Relaxed crystal structures

LaHgBi2 (P4/mmm), relaxed in r2SCAN+rVV10:
{"group": "P4/mmm", "cell": {"a": 4.866, "c": 4.901}, "sites": [["La", "1a", 0, 0, 0], ["Hg", "1c", 0.5, 0.5, 0], ["Bi", "2e", 0, 0.5, 0.5]]}

LaTi3Bi4 (Fmmm), relaxed in r2SCAN+rVV10:
{"group": "Fmmm", "cell": {"a": 5.945, "b": 10.341, "c": 25.286}, "sites": [["La", "8i", 0, 0, 0.1956], ["Ti", "8i", 0, 0, 0.4091], ["Ti", "16j", 0.25, 0.25, 0.0931], ["Bi", "8i", 0, 0, 0.067], ["Bi", "8h", 0, 0.3312, 0], ["Bi", "16m", 0, 0.3382, 0.1844]]}

LaTi2Bi2O2 (P4/nmm), relaxed in r2SCAN+rVV10:
{"group": "P4/nmm", "origin": 2, "cell": {"a": 4.055, "c": 17.716}, "sites": [["La", "2c", 0.25, 0.25, 0.0692], ["Ti", "4f", 0.75, 0.25, 0.3067], ["Bi", "2c", 0.25, 0.25, 0.8143], ["Bi", "2c", 0.25, 0.25, 0.5723], ["O", "2a", 0.75, 0.25, 0], ["O", "2c", 0.25, 0.25, 0.305]]}

NaLaTi2Bi2O2 (P4/nmm), relaxed in r2SCAN+rVV10:
{"group": "P4/nmm", "origin": 2, "cell": {"a": 4.136, "c": 19.062}, "sites": [["Na", "2c", 0.25, 0.25, 0.4398], ["La", "2c", 0.25, 0.25, 0.0624], ["Ti", "4f", 0.75, 0.25, 0.2769], ["Bi", "2c", 0.25, 0.25, 0.8327], ["Bi", "2c", 0.25, 0.25, 0.6125], ["O", "2a", 0.75, 0.25, 0], ["O", "2c", 0.25, 0.25, 0.2777]]}

KLa2Ti6Bi10 (Fmmm), relaxed in r2SCAN+rVV10:
{"group": "Fmmm", "cell": {"a": 5.891, "b": 10.223, "c": 34.399}, "sites": [["K", "4a", 0, 0, 0], ["La", "8i", 0, 0, 0.2106], ["Ti", "8i", 0, 0, 0.369], ["Ti", "16j", 0.25, 0.25, 0.1322], ["Bi", "8i", 0, 0, 0.1164], ["Bi", "16m", 0, 0.3316, 0.0612], ["Bi", "16m", 0, 0.3369, 0.2004]]}

CsLa2Ti6Bi10 (Fmmm), relaxed in r2SCAN+rVV10:
{"group": "Fmmm", "cell": {"a": 5.896, "b": 10.242, "c": 35.004}, "sites": [["Cs", "4a", 0, 0, 0], ["La", "8i", 0, 0, 0.2113], ["Ti", "8i", 0, 0, 0.3669], ["Ti", "16j", 0.25, 0.25, 0.1342], ["Bi", "8i", 0, 0, 0.1189], ["Bi", "16m", 0, 0.3316, 0.0647], ["Bi", "16m", 0, 0.3369, 0.2012]]}

NaLa2Ti6Bi10 (Fmmm), relaxed in r2SCAN+rVV10:
{"group": "Fmmm", "cell": {"a": 5.883, "b": 10.204, "c": 34.05}, "sites": [["Na", "4a", 0, 0, 0], ["La", "8i", 0, 0, 0.2099], ["Ti", "8i", 0, 0, 0.3701], ["Ti", "16j", 0.25, 0.25, 0.1311], ["Bi", "8i", 0, 0, 0.1145], ["Bi", "16m", 0, 0.3315, 0.0589], ["Bi", "16m", 0, 0.3369, 0.1999]]}

NaLaTi3Bi5 (C2/m), relaxed in r2SCAN+rVV10:
{"group": "C2/m", "cell": {"a": 10.252, "b": 5.913, "c": 17.469, "beta": 95.77}, "sites": [["Na", "4i", 0.3246, 0, 0.4397], ["La", "4i", 0.263, 0, 0.0757], ["Ti", "4i", 0.7912, 0, 0.2384], ["Ti", "8j", 0.5404, 0.2506, 0.2368], ["Bi", "4i", 0.2943, 0, 0.2584], ["Bi", "4i", 0.6031, 0, 0.101], ["Bi", "4i", 0.9315, 0, 0.1006], ["Bi", "4i", 0.646, 0, 0.3754], ["Bi", "4i", 0.9826, 0, 0.3763]]}

KLaTi3Bi3Sb2 (C2/m), relaxed in r2SCAN+rVV10:
{"group": "C2/m", "cell": {"a": 10.192, "b": 5.881, "c": 18.035, "beta": 95.51}, "sites": [["K", "4i", 0.3242, 0, 0.4389], ["La", "4i", 0.2621, 0, 0.0705], ["Ti", "4i", 0.7884, 0, 0.2244], ["Ti", "8j", 0.5375, 0.2505, 0.2221], ["Bi", "4i", 0.292, 0, 0.2474], ["Sb", "4i", 0.6037, 0, 0.0967], ["Sb", "4i", 0.9292, 0, 0.0965], ["Bi", "4i", 0.6421, 0, 0.3566], ["Bi", "4i", 0.979, 0, 0.3576]]}

KLa4Ti12Bi18 (Cmmm), relaxed in r2SCAN+rVV10:
{"group": "Cmmm", "cell": {"a": 5.916, "b": 10.283, "c": 29.794}, "sites": [["K", "2a", 0, 0, 0], ["La", "4k", 0, 0, 0.241], ["La", "4l", 0, 0.5, 0.3328], ["Ti", "4l", 0, 0.5, 0.1502], ["Ti", "8m", 0.25, 0.25, 0.1517], ["Ti", "8m", 0.25, 0.25, 0.4208], ["Ti", "4k", 0, 0, 0.4225], ["Bi", "8n", 0, 0.3314, 0.0699], ["Bi", "4k", 0, 0, 0.1326], ["Bi", "8n", 0, 0.3375, 0.2301], ["Bi", "8n", 0, 0.1625, 0.3431], ["Bi", "4l", 0, 0.5, 0.4426], ["Bi", "4j", 0, 0.1686, 0.5]]}

KLaTi2Bi2O2 (P4/nmm), relaxed in r2SCAN+rVV10:
{"group": "P4/nmm", "origin": 2, "cell": {"a": 4.158, "c": 20.29}, "sites": [["K", "2c", 0.25, 0.25, 0.4367], ["La", "2c", 0.25, 0.25, 0.0581], ["Ti", "4f", 0.75, 0.25, 0.2586], ["Bi", "2c", 0.25, 0.25, 0.844], ["Bi", "2c", 0.25, 0.25, 0.6394], ["O", "2a", 0.75, 0.25, 0], ["O", "2c", 0.25, 0.25, 0.2584]]}

KLa4Ti12Bi18 (C2/m), relaxed in r2SCAN+rVV10:
{"group": "C2/m", "cell": {"a": 5.918, "b": 10.288, "c": 29.786, "beta": 90.93}, "sites": [["K", "2a", 0, 0, 0], ["La", "4i", 0.9788, 0, 0.241], ["La", "4i", 0.4863, 0, 0.333], ["Ti", "4i", 0.4714, 0, 0.1502], ["Ti", "8j", 0.2211, 0.2501, 0.1518], ["Ti", "8j", 0.2435, 0.25, 0.4209], ["Ti", "4i", 0.9937, 0, 0.4226], ["Bi", "8j", 0.9671, 0.3309, 0.0701], ["Bi", "4i", 0.9703, 0, 0.1325], ["Bi", "8j", 0.9779, 0.3374, 0.2302], ["Bi", "8j", 0.9872, 0.1623, 0.3432], ["Bi", "4i", 0.4953, 0, 0.4427], ["Bi", "4h", 0, 0.1686, 0.5]]}

KLa4Ti12Bi18 (Fmm2), relaxed in r2SCAN+rVV10:
{"group": "Fmm2", "cell": {"a": 5.913, "b": 10.283, "c": 60.858}, "sites": [["K", "4a", 0, 0, 0], ["La", "4a", 0, 0, 0.1116], ["La", "4a", 0, 0, 0.3649], ["La", "4a", 0, 0, 0.6562], ["La", "4a", 0, 0, 0.82], ["Ti", "4a", 0, 0, 0.2002], ["Ti", "4a", 0, 0, 0.2761], ["Ti", "4a", 0, 0, 0.5664], ["Ti", "4a", 0, 0, 0.9093], ["Ti", "8b", 0.25, 0.25, 0.0671], ["Ti", "8b", 0.25, 0.25, 0.1994], ["Ti", "8b", 0.25, 0.25, 0.2769], ["Ti", "8b", 0.25, 0.25, 0.4087], ["Bi", "4a", 0, 0, 0.0591], ["Bi", "4a", 0, 0, 0.4182], ["Bi", "4a", 0, 0, 0.71], ["Bi", "4a", 0, 0, 0.7662], ["Bi", "8c", 0, 0.1625, 0.3149], ["Bi", "8c", 0, 0.1627, 0.1614], ["Bi", "8c", 0, 0.1628, 0.6057], ["Bi", "8c", 0, 0.1628, 0.8702], ["Bi", "8c", 0, 0.1685, 0.2381], ["Bi", "8c", 0, 0.1682, 0.5272], ["Bi", "8c", 0, 0.1709, 0.9486]]}
